Relaxed structures from a DFT study of these cases:
- W on Ga's site with added H near the interface of amorphous Al2O3 on amorphous InGa3Zn2O8
- W on Ga's site near the interface of amorphous Al2O3 on amorphous InGa3Zn2O8

They can include metastable forms and reference structures, such as a clean host or a free molecule. Learned potentials proposed many of the starting structures, and made any amorphous part.

A periodic cell (Al52Ga29HIn10O158WZn20, charge +4), relaxed in r2SCAN:
271
Lattice="11 0 0 0 11 0 0 0 25.3497" pbc="T T T"
Ga 8.346 3.803 0.26
O 7.786 9.361 0.288
O 0.245 9.937 0.269
Zn 7.128 0.216 0.491
Zn 3.566 0.838 0.506
In 2.487 3.95 0.468
Ga 5.532 5.219 0.932
Ga 9.558 9.107 0.911
O 5.82 7.189 0.976
Ga 3.226 7.372 1.076
O 5.804 3.099 1.233
O 8.926 5.363 1.233
O 3.682 5.543 1.185
In 10.903 6.168 1.168
O 1.397 7.776 1.237
O 3.322 10.157 1.42
O 3.018 2.32 1.688
O 8.946 2.719 1.673
Zn 10.899 2.858 1.705
O 0.428 0.969 1.781
Zn 1.481 9.913 1.855
O 6.063 0.209 2.222
O 9.007 10.516 2.166
O 0.815 4.455 2.299
O 9.836 7.758 2.325
Ga 5.981 2.016 2.647
O 6.003 5.399 2.792
O 3.94 8.006 2.766
Zn 8.34 6.334 2.858
Ga 4.26 10.136 2.946
Ga 5.644 7.235 3.002
Ga 10.312 0.369 3.136
Zn 8.65 3.579 3.293
Ga 2.82 1.915 3.442
O 7.291 7.895 3.366
In 7.406 9.919 3.405
O 0.447 9.835 3.608
O 1.15 6.729 3.843
Ga 10.868 8.03 3.827
O 4.63 2.469 3.929
Zn 4.807 4.511 3.922
O 2.988 0.163 3.953
Ga 1.355 4.833 4.015
O 7.16 2.268 4.108
O 9.998 1.851 4.257
O 5.462 9.915 4.333
O 8.714 5.088 4.362
Zn 2.943 7.173 4.427
O 1.759 2.837 4.583
O 3.16 5.126 4.709
O 8.731 10.668 4.896
O 5.067 7.221 5.048
Zn 1.775 10.153 5.061
Ga 8.382 1.453 5.272
O 10.219 7.913 5.533
Ga 5.596 2.375 5.582
Ga 4.656 8.931 5.649
Zn 10.821 2.912 5.71
O 5.912 4.237 5.682
O 2.861 8.708 5.653
O 0.627 4.696 5.771
In 7.873 4.803 6.278
O 6.7 1.008 6.381
In 2.561 3.81 6.427
Zn 4.982 5.905 6.404
O 8.869 2.753 6.543
Zn 10.83 6.29 6.516
In 9.474 9.564 6.478
O 4.094 2.287 6.742
O 0.633 10.204 6.716
O 7.411 9.128 6.858
H 6.885 7.373 7.054
O 4.962 10.071 7.136
O 1.017 2.521 7.423
O 9.257 5.712 7.419
O 6.447 6.649 7.532
O 1.31 7.011 7.64
Zn 1.34 0.647 7.717
O 3.779 5.089 7.724
W 6.618 10.501 7.691
Ga 0.808 8.695 7.915
O 8.581 0.195 8.046
Ga 4.34 1.611 8.419
O 6.848 4.006 8.352
In 8.003 2.305 8.496
O 9.994 8.972 8.479
O 3.075 0.331 8.768
Zn 2.822 6.577 8.767
O 4.194 8.065 8.794
O 6.065 1.105 8.851
Ga 5.168 4.433 8.913
Ga 0.281 2.89 9.117
Zn 9.085 5.35 9.256
O 1.534 9.369 9.442
Ga 3.391 9.534 9.364
O 6.53 9.738 9.429
O 0.095 0.966 9.489
O 9.568 3.412 9.506
In 6.094 7.527 9.542
O 4.272 2.974 9.646
Ga 9.525 10.903 9.709
O 1.583 3.993 9.814
O 8.027 6.981 10.011
Ga 9.595 7.969 10
O 5.054 5.766 10.129
O 10.515 6.431 10.193
Zn 1.64 0.116 10.406
O 8.285 1.157 10.483
Zn 6.476 0.395 10.746
O 2.467 6.84 10.794
Ga 2.939 3.242 10.873
O 9.706 9.549 11.016
O 3.236 9.776 11.246
In 0.866 5.409 11.304
O 2.303 1.611 11.45
In 9.213 2.651 11.726
Ga 4.195 6.311 11.732
Zn 7.776 6.322 11.909
O 5.281 1.108 12.037
O 5.929 7.306 11.968
Ga 2.251 8.347 11.99
O 0.022 3.581 12.082
O 8.177 4.487 12.106
O 3.379 4.558 12.086
Zn 3.718 0.172 12.575
O 10.265 1.024 12.794
Ga 1.035 1.453 12.866
O 8.399 7.922 12.929
O 0.623 8.349 12.943
Ga 9.81 9.145 12.888
O 3.481 7.478 13.073
O 0.687 5.677 13.346
Ga 6.158 1.926 13.423
Ga 6.61 8.367 13.435
O 1.993 10.93 13.431
O 8.01 2.129 13.568
O 5.971 3.741 13.606
O 6.495 10.163 13.694
Zn 4.073 4.11 13.808
Al 7.829 4.107 13.816
Al 0.191 4.078 13.907
O 1.41 2.754 14.013
Al 0.726 7.114 14.31
O 9.709 10.046 14.466
Ga 9.419 0.955 14.603
O 9.523 4.01 14.556
O 7.494 5.662 14.696
Al 3.757 7.525 14.902
O 4.197 5.715 15.008
O 5.767 7.637 14.982
O 5.483 1.41 15.1
O 3.426 9.341 15.09
Al 2.046 10.464 15.142
O 2.093 6.861 15.329
O 10.316 7.32 15.293
Al 6.452 10.892 15.288
O 3.296 3.451 15.531
Al 5.887 5.806 15.58
Al 8.754 6.534 15.707
O 10.554 1.923 15.843
Al 1.516 2.525 15.814
O 0.836 4.312 15.776
O 8.039 0.416 15.882
Al 2.529 5.163 15.861
O 2.327 0.961 16.003
Al 9.97 9.014 15.997
O 0.723 9.646 16.008
O 8.278 8.257 16.066
Al 4.8 2.732 16.191
Al 9.818 3.576 16.366
O 5.862 4.147 16.43
O 5.772 9.82 16.473
Al 6.627 8.245 16.713
Al 4.113 9.395 16.747
O 8.134 2.886 16.942
O 9.011 5.2 16.879
O 4.101 7.665 16.971
O 6.723 6.412 17.116
Al 7.358 4.438 17.355
Al 8.013 1.228 17.472
O 2.634 5.312 17.602
O 2.956 10.224 17.648
O 4.366 1.976 17.671
O 1.612 2.597 17.735
Al 1.204 9.64 17.751
Al 2.744 1.05 17.912
O 10.251 9.143 18.042
Al 2.934 6.99 18.139
O 10.386 3.493 18.163
O 1.474 7.978 18.221
O 6.582 0.643 18.319
Al 1.281 4.35 18.378
O 6.904 8.57 18.441
O 0.975 0.238 18.543
O 9.424 0.824 18.455
Al 10.981 1.823 18.513
O 0.201 5.742 18.581
Al 9.536 5.086 18.939
Al 7.322 6.869 18.913
Al 10.834 7.452 18.937
O 9.073 6.899 19.036
O 7.571 4.829 19.064
Al 5.194 1.601 19.224
Al 9.513 10.251 19.316
Al 6.448 10.101 19.368
O 3.455 0.967 19.671
O 4.808 9.379 19.67
O 3.539 6.816 19.767
O 6.004 2.975 20.132
O 1.977 4.253 20.079
O 6.054 6.497 20.107
O 0.548 1.919 20.212
O 8.023 10.071 20.216
Al 1.062 0.161 20.436
Al 6.218 4.755 20.539
O 5.795 0.515 20.632
O 2.189 9.745 20.589
O 9.842 4.731 20.661
O 0.251 7.522 20.663
Al 4.976 7.861 20.66
O 10.518 10.322 20.727
Al 3.847 10.505 20.659
Al 3.011 5.525 20.833
Al 1.364 3.037 21.242
Al 6.627 1.889 21.475
O 4.451 4.692 21.473
Al 0.098 5.853 21.512
Al 1.794 8.155 21.534
O 6.276 8.627 21.702
O 1.843 6.25 21.927
O 3.66 8.13 21.929
Al 7.683 9.576 21.887
O 8.31 2.364 21.977
O 7.257 4.901 22.048
O 1.068 0.428 22.224
O 2.759 2.48 22.248
Al 8.958 4.227 22.152
O 0.432 3.949 22.39
O 3.977 10.926 22.477
Al 10.697 10.191 22.551
Al 4.183 3.431 22.696
O 9.174 9.064 22.705
O 9.861 6.034 22.772
O 7.189 0.077 22.885
O 5.682 2.501 22.856
Al 2.537 0.843 22.986
O 0.883 8.853 23.034
Al 8.51 1.356 23.45
Al 6.658 5.748 23.485
Al 9.313 7.482 23.523
Al 4.237 7.893 23.548
Al 5.45 10.731 23.465
O 5.109 6.419 23.734
O 10.022 0.493 23.846
O 9.29 3.795 23.971
Al 0.057 3.98 24.07
O 7.668 7.093 24.062
O 5.402 9.123 24.229
O 4.081 3.468 24.48
O 2.099 0.626 24.637
Al 5.783 2.619 24.749
O 2.889 7.999 24.683
Al 1.075 8.434 24.782
O 5.271 0.82 24.887
O 7.585 1.928 24.871
O 6.671 4.532 24.861
O 0.966 5.187 24.979
O 10.295 7.729 24.99
O 0.492 2.626 25.13
Al 6.63 8.139 25.071
Al 0.394 0.783 25.18

A periodic cell (Al52Ga29HIn10O158WZn20, charge +4), relaxed in r2SCAN:
271
Lattice="11 0 0 0 11 0 0 0 25.3497" pbc="T T T"
Ga 8.31 3.766 0.335
O 7.795 9.327 0.301
O 0.261 9.896 0.275
Zn 7.106 0.176 0.454
Zn 3.589 0.787 0.506
In 2.466 3.885 0.501
Ga 5.506 5.202 0.908
Ga 9.568 9.058 0.918
O 5.761 7.179 0.96
In 10.903 6.108 1.143
Ga 3.246 7.329 1.064
O 3.663 5.496 1.19
O 1.41 7.725 1.225
O 5.834 3.033 1.251
O 8.929 5.313 1.306
O 3.342 10.118 1.43
O 3.041 2.261 1.696
O 0.463 0.922 1.803
O 8.873 2.69 1.789
Zn 10.827 2.793 1.776
Zn 1.506 9.821 1.847
O 6.102 0.146 2.196
O 9.062 10.433 2.211
O 0.819 4.384 2.29
O 9.852 7.69 2.303
Ga 6.02 1.933 2.654
O 5.997 5.354 2.753
O 3.939 7.967 2.771
Zn 8.361 6.293 2.921
Ga 5.653 7.183 3.004
Ga 4.236 10.036 2.982
Ga 10.389 0.271 3.145
O 7.3 7.862 3.325
Ga 2.847 1.824 3.44
Zn 8.535 3.588 3.384
In 7.408 9.882 3.38
O 0.494 9.731 3.613
Zn 4.798 4.404 3.838
O 1.181 6.658 3.819
Ga 10.896 7.942 3.788
O 4.658 2.367 3.918
O 2.986 0.081 3.99
Ga 1.378 4.765 4.001
O 7.17 2.133 4.188
O 10.05 1.687 4.297
O 5.481 9.879 4.338
Zn 2.951 7.142 4.406
O 8.585 5.068 4.479
O 1.788 2.764 4.57
O 3.182 5.077 4.677
O 5.146 7.165 5.006
O 8.642 10.514 5.003
Zn 1.785 10.055 5.104
Ga 8.458 1.333 5.306
O 10.16 7.705 5.444
Ga 5.654 2.337 5.586
O 5.83 4.185 5.603
Zn 10.813 2.836 5.741
O 0.629 4.602 5.739
O 2.953 8.646 5.653
Ga 4.771 8.84 5.68
Zn 4.762 5.828 6.273
In 2.564 3.684 6.4
In 7.642 4.987 6.401
In 9.316 9.232 6.437
O 6.747 0.967 6.507
Zn 10.819 6.159 6.519
O 9.018 2.521 6.615
O 4.118 2.119 6.702
O 0.569 10.111 6.679
H 4.468 10.97 6.659
O 7.161 9.019 6.973
O 4.888 10.191 7.066
O 1.054 2.452 7.472
O 9.251 5.607 7.454
O 6.16 6.148 7.63
O 1.275 6.947 7.624
Zn 1.25 0.546 7.72
O 3.633 5.018 7.673
W 6.79 10.555 7.833
Ga 0.768 8.63 7.892
O 6.775 3.741 8.18
O 8.558 0.074 8.254
O 9.94 8.746 8.361
Ga 4.322 1.71 8.48
In 8.122 2.324 8.517
O 4.154 8.098 8.647
Ga 5.262 4.643 8.728
Zn 2.813 6.55 8.735
O 3.049 0.387 8.765
O 5.945 0.986 8.925
Ga 0.349 2.909 9.148
In 6.093 7.491 9.244
Zn 9.196 5.377 9.306
Ga 3.366 9.551 9.29
O 1.5 9.425 9.355
O 6.474 9.687 9.488
O 0.091 0.995 9.572
O 4.35 3.132 9.6
O 9.629 3.429 9.561
O 1.606 4.057 9.827
Ga 9.544 0.053 10.005
O 7.974 6.986 9.96
Ga 9.533 7.979 9.982
O 5.024 5.848 10.104
O 10.481 6.476 10.319
Zn 1.717 0.173 10.4
O 8.213 1.25 10.539
Zn 6.404 0.38 10.797
Ga 3.031 3.34 10.834
O 2.47 6.909 10.774
O 9.695 9.541 11.02
O 3.198 9.831 11.192
In 0.922 5.457 11.335
O 2.35 1.712 11.427
Ga 4.235 6.38 11.73
In 9.216 2.753 11.763
Zn 7.692 6.356 11.859
Ga 2.247 8.393 11.976
O 5.264 1.16 12.079
O 0.056 3.62 12.106
O 8.171 4.544 12.12
O 3.38 4.639 12.094
O 5.928 7.259 12.098
Zn 3.688 0.235 12.56
O 10.264 1.064 12.72
Ga 1.032 1.558 12.804
O 8.401 7.932 12.923
Ga 9.816 9.121 12.914
O 0.63 8.39 12.957
O 3.463 7.539 13.074
O 1.968 0.002 13.397
Ga 6.166 1.977 13.447
O 0.707 5.723 13.371
Ga 6.621 8.379 13.468
O 8.022 2.173 13.588
O 5.979 3.788 13.626
O 6.514 10.184 13.696
Zn 4.079 4.167 13.806
Al 7.827 4.172 13.834
Al 0.209 4.128 13.931
O 1.415 2.79 14.023
Al 0.739 7.162 14.329
O 9.71 10.094 14.45
Ga 9.417 0.994 14.586
O 9.53 4.063 14.557
O 7.494 5.709 14.726
Al 3.754 7.57 14.899
O 4.197 5.761 15.014
O 5.764 7.681 15.022
O 5.498 1.448 15.117
O 3.417 9.39 15.084
Al 2.039 10.521 15.105
O 10.318 7.376 15.297
Al 6.462 10.923 15.287
O 2.099 6.903 15.354
O 3.304 3.49 15.532
Al 5.883 5.852 15.599
Al 8.758 6.583 15.719
O 10.552 1.958 15.826
Al 1.532 2.558 15.814
O 0.843 4.347 15.785
O 8.049 0.448 15.883
Al 2.538 5.2 15.873
O 2.343 0.995 15.998
Al 9.965 9.075 15.997
O 0.727 9.701 15.988
O 8.273 8.305 16.067
Al 4.807 2.773 16.197
Al 9.824 3.611 16.363
O 5.862 4.19 16.443
O 5.773 9.867 16.479
Al 6.619 8.286 16.721
Al 4.113 9.441 16.736
O 8.14 2.927 16.943
O 9.026 5.241 16.886
O 4.104 7.712 16.981
O 6.731 6.447 17.134
Al 7.362 4.48 17.358
Al 8.016 1.266 17.469
O 2.64 5.339 17.616
O 4.378 2.022 17.681
O 1.62 2.624 17.732
Al 1.226 9.69 17.725
O 2.975 10.27 17.661
Al 2.761 1.092 17.918
O 10.249 9.191 18.016
Al 2.937 7.024 18.139
O 10.403 3.531 18.157
O 1.482 8.024 18.186
O 6.591 0.68 18.327
Al 1.279 4.376 18.39
O 6.896 8.606 18.448
O 0.981 0.265 18.536
O 9.426 0.857 18.451
Al 10.988 1.85 18.505
O 0.218 5.796 18.58
Al 9.545 5.135 18.908
Al 7.325 6.907 18.917
Al 10.837 7.516 18.877
O 9.082 6.951 19.012
O 7.592 4.871 19.065
Al 5.211 1.644 19.234
Al 9.513 10.285 19.315
Al 6.449 10.138 19.377
O 3.471 1.012 19.677
O 4.814 9.409 19.693
O 3.531 6.831 19.772
O 6.033 3.014 20.137
O 1.94 4.251 20.105
O 6.071 6.527 20.129
O 0.541 1.927 20.199
O 8.027 10.082 20.22
Al 1.059 0.182 20.433
O 5.815 0.556 20.644
Al 6.269 4.784 20.559
O 9.88 4.803 20.624
O 0.246 7.651 20.605
O 2.204 9.776 20.585
Al 4.973 7.881 20.67
O 10.514 10.351 20.728
Al 3.852 10.551 20.657
Al 2.993 5.525 20.828
Al 1.283 3.051 21.274
Al 0.024 6.031 21.395
Al 6.649 1.939 21.486
O 4.439 4.71 21.485
Al 1.807 8.196 21.52
O 6.258 8.665 21.728
O 1.765 6.247 21.873
O 3.649 8.107 21.94
Al 7.692 9.58 21.889
O 8.344 2.352 22.009
O 7.33 4.883 22.05
O 1.073 0.437 22.222
Al 9.105 4.203 22.176
O 2.704 2.543 22.294
O 0.153 3.702 22.427
O 3.971 10.955 22.471
Al 10.705 10.197 22.551
Al 4.173 3.454 22.717
O 9.888 6.07 22.734
O 9.181 9.054 22.7
O 7.201 0.057 22.907
O 5.681 2.524 22.862
Al 2.53 0.875 22.994
O 0.894 8.854 23.028
Al 5.452 10.703 23.44
Al 8.515 1.318 23.462
Al 6.703 5.703 23.491
Al 9.312 7.479 23.528
Al 4.255 7.861 23.548
O 5.15 6.397 23.714
O 10.031 0.461 23.862
Al 0.012 3.905 24.128
O 9.246 3.885 24.073
O 7.683 7.067 24.086
O 5.398 9.106 24.235
O 4.08 3.449 24.507
O 2.104 0.627 24.645
O 2.896 7.955 24.671
Al 5.786 2.598 24.758
Al 1.085 8.398 24.77
O 5.279 0.794 24.866
O 7.604 1.904 24.884
O 6.653 4.506 24.884
O 0.978 5.124 24.956
O 10.31 7.695 24.984
Al 6.625 8.115 25.074
Al 0.403 0.743 25.209
O 0.436 2.576 25.204

A periodic cell (Al52Ga29HIn10O158WZn20, charge +4), relaxed in r2SCAN:
271
Lattice="11 0 0 0 11 0 0 0 25.3497" pbc="T T T"
Ga 8.316 3.775 0.288
O 7.786 9.356 0.29
O 0.242 9.92 0.275
Zn 7.096 0.198 0.46
Zn 3.568 0.808 0.499
In 2.466 3.926 0.464
Ga 5.507 5.262 0.889
Ga 9.551 9.084 0.918
O 5.751 7.225 0.968
Ga 3.236 7.362 1.063
O 5.83 3.049 1.241
O 3.66 5.527 1.177
In 10.884 6.146 1.164
O 1.396 7.75 1.228
O 8.908 5.329 1.266
O 3.334 10.125 1.405
O 3.015 2.299 1.67
O 8.902 2.699 1.734
Zn 10.851 2.842 1.717
O 0.444 0.968 1.76
Zn 1.502 9.813 1.844
O 6.063 0.144 2.202
O 9.021 10.458 2.217
O 0.798 4.431 2.287
O 9.817 7.717 2.319
Ga 5.984 1.943 2.638
O 5.977 5.392 2.745
O 3.906 7.991 2.78
Zn 8.316 6.305 2.888
Ga 5.612 7.213 3.035
Ga 4.234 10.085 2.957
Ga 10.377 0.306 3.092
Zn 8.541 3.595 3.316
Ga 2.799 1.863 3.414
O 7.267 7.873 3.352
In 7.38 9.893 3.41
O 0.456 9.766 3.59
Zn 4.748 4.425 3.786
O 1.119 6.706 3.848
Ga 10.827 7.992 3.833
O 2.936 0.11 3.926
O 4.615 2.386 3.886
Ga 1.341 4.81 3.999
O 7.14 2.143 4.153
O 10.043 1.681 4.285
O 8.614 5.062 4.422
Zn 2.903 7.174 4.424
O 5.43 9.911 4.359
O 1.752 2.799 4.558
O 3.151 5.107 4.652
O 5.06 7.226 5.038
Zn 1.743 10.129 5.073
O 8.562 10.528 5.053
Ga 8.442 1.361 5.257
O 5.832 4.199 5.517
O 10.138 7.814 5.519
Ga 5.587 2.362 5.556
Zn 10.805 2.865 5.705
O 0.604 4.644 5.739
O 2.843 8.688 5.685
Ga 4.645 8.911 5.687
In 7.707 4.822 6.343
Zn 4.823 5.815 6.254
O 6.693 0.937 6.441
In 2.537 3.742 6.397
O 8.932 2.648 6.515
Zn 10.785 6.207 6.508
In 9.306 9.347 6.556
O 4.085 2.201 6.689
O 0.568 10.173 6.677
O 4.979 10.037 7.169
O 7.316 8.96 7.338
O 1.026 2.483 7.439
O 9.236 5.583 7.444
O 6.244 5.985 7.601
O 1.255 6.964 7.625
Zn 1.311 0.593 7.687
O 3.652 5.042 7.668
W 6.603 10.6 7.724
Ga 0.83 8.679 7.846
O 6.637 3.474 8.058
O 8.533 0.169 8.172
Ga 4.312 1.664 8.416
In 8.194 2.31 8.498
O 10.036 8.908 8.469
O 3.046 0.352 8.736
Ga 5.276 4.561 8.708
Zn 2.806 6.549 8.718
O 4.209 8.059 8.69
O 5.848 0.772 9.001
In 6.173 7.41 9.092
Ga 0.37 2.884 9.152
Zn 9.273 5.391 9.293
Ga 3.41 9.526 9.307
O 1.559 9.36 9.373
O 0.11 0.972 9.536
O 9.654 3.435 9.541
O 4.36 3.058 9.577
O 1.644 4.014 9.819
O 6.652 9.649 9.818
Ga 9.539 10.977 9.819
O 8.046 7.06 9.951
Ga 9.671 7.973 10.012
O 5.156 5.787 10.091
H 7.445 9.204 10.157
O 10.56 6.443 10.317
Zn 1.711 0.129 10.384
O 8.267 1.226 10.525
Ga 3.063 3.277 10.828
O 2.53 6.874 10.754
Zn 6.494 0.393 10.93
O 9.676 9.564 11.024
O 3.236 9.815 11.2
In 1 5.408 11.343
O 2.345 1.668 11.418
Ga 4.298 6.354 11.688
In 9.23 2.714 11.762
Zn 7.717 6.349 11.829
Ga 2.284 8.363 11.965
O 5.256 1.201 12.098
O 0.07 3.594 12.097
O 8.203 4.537 12.101
O 3.402 4.61 12.06
O 5.961 7.212 12.124
Zn 3.699 0.226 12.561
O 10.272 1.068 12.784
Ga 1.044 1.54 12.817
O 8.421 7.935 12.909
O 0.646 8.374 12.928
Ga 9.827 9.139 12.912
O 3.493 7.503 13.057
O 0.73 5.702 13.364
O 1.979 10.987 13.406
Ga 6.157 2.019 13.464
Ga 6.64 8.358 13.469
O 8.014 2.186 13.581
O 5.983 3.827 13.626
O 6.519 10.172 13.672
Zn 4.071 4.179 13.799
Al 7.846 4.179 13.816
Al 0.216 4.113 13.928
O 1.431 2.786 14.023
Al 0.747 7.152 14.308
O 9.725 10.079 14.465
Ga 9.436 0.988 14.599
O 9.541 4.058 14.556
O 7.511 5.707 14.723
Al 3.765 7.562 14.886
O 4.203 5.757 15.02
O 5.776 7.674 15.023
O 5.501 1.449 15.119
O 3.429 9.381 15.075
Al 2.046 10.507 15.114
O 2.105 6.903 15.339
O 10.33 7.36 15.285
Al 6.465 10.919 15.266
O 3.309 3.49 15.531
Al 5.894 5.841 15.59
Al 8.773 6.57 15.718
O 10.563 1.957 15.841
Al 1.537 2.555 15.817
O 0.849 4.342 15.788
O 8.049 0.447 15.871
Al 2.542 5.202 15.869
O 2.343 0.988 16
Al 9.981 9.052 16.001
O 0.738 9.682 16
O 8.288 8.291 16.07
Al 4.806 2.771 16.201
Al 9.827 3.607 16.367
O 5.867 4.183 16.442
O 5.782 9.862 16.463
Al 6.629 8.279 16.714
Al 4.121 9.434 16.73
O 8.142 2.919 16.941
O 9.027 5.233 16.89
O 4.107 7.709 16.982
O 6.734 6.441 17.132
Al 7.366 4.473 17.357
Al 8.016 1.258 17.463
O 2.642 5.344 17.611
O 4.371 2.013 17.68
O 1.622 2.62 17.735
Al 1.224 9.671 17.739
O 2.974 10.256 17.655
Al 2.756 1.079 17.913
O 10.255 9.172 18.029
Al 2.943 7.025 18.141
O 10.399 3.52 18.163
O 1.481 8.011 18.219
O 6.589 0.675 18.32
O 9.427 0.847 18.447
Al 1.283 4.377 18.376
O 6.904 8.605 18.44
O 0.982 0.261 18.539
Al 10.987 1.846 18.507
O 0.207 5.775 18.579
Al 9.54 5.119 18.93
Al 7.326 6.903 18.912
Al 10.84 7.485 18.926
O 9.078 6.934 19.033
O 7.58 4.857 19.067
Al 5.203 1.631 19.228
Al 9.512 10.274 19.308
Al 6.451 10.135 19.367
O 3.464 0.995 19.674
O 4.817 9.404 19.683
O 3.54 6.837 19.774
O 6.013 3.006 20.134
O 1.966 4.269 20.085
O 6.064 6.525 20.114
O 0.545 1.932 20.208
O 8.026 10.087 20.216
Al 1.057 0.177 20.431
Al 6.236 4.782 20.538
O 5.812 0.547 20.636
O 9.846 4.763 20.649
O 2.19 9.762 20.585
O 0.253 7.556 20.654
Al 4.977 7.883 20.665
O 10.516 10.335 20.722
Al 3.841 10.529 20.652
Al 3.009 5.538 20.832
Al 1.344 3.055 21.246
Al 6.637 1.926 21.475
O 4.451 4.712 21.479
Al 0.082 5.896 21.488
Al 1.797 8.171 21.529
O 6.27 8.65 21.721
O 1.826 6.254 21.922
O 3.656 8.134 21.933
Al 7.688 9.588 21.884
O 8.323 2.375 21.988
O 7.272 4.909 22.05
O 1.066 0.438 22.22
Al 8.991 4.243 22.16
O 2.745 2.507 22.257
O 0.363 3.916 22.395
Al 10.698 10.197 22.546
O 3.973 10.944 22.464
Al 4.181 3.447 22.699
O 9.174 9.066 22.702
O 9.855 6.05 22.76
O 7.198 0.078 22.894
O 5.684 2.518 22.859
Al 2.534 0.86 22.98
O 0.882 8.858 23.031
Al 5.451 10.728 23.439
Al 8.513 1.352 23.45
Al 6.662 5.743 23.487
Al 9.3 7.487 23.524
Al 4.236 7.893 23.549
O 5.112 6.418 23.745
O 10.025 0.487 23.847
O 9.268 3.827 24.004
Al 0.036 3.97 24.083
O 7.661 7.092 24.079
O 5.393 9.13 24.225
O 4.078 3.468 24.486
O 2.099 0.626 24.63
O 2.881 7.989 24.674
Al 5.775 2.615 24.755
Al 1.067 8.417 24.772
O 5.27 0.812 24.869
O 7.592 1.926 24.874
O 6.652 4.532 24.871
O 0.958 5.179 24.973
O 10.289 7.715 24.989
O 0.47 2.618 25.141
Al 6.614 8.148 25.072
Al 0.4 0.771 25.183
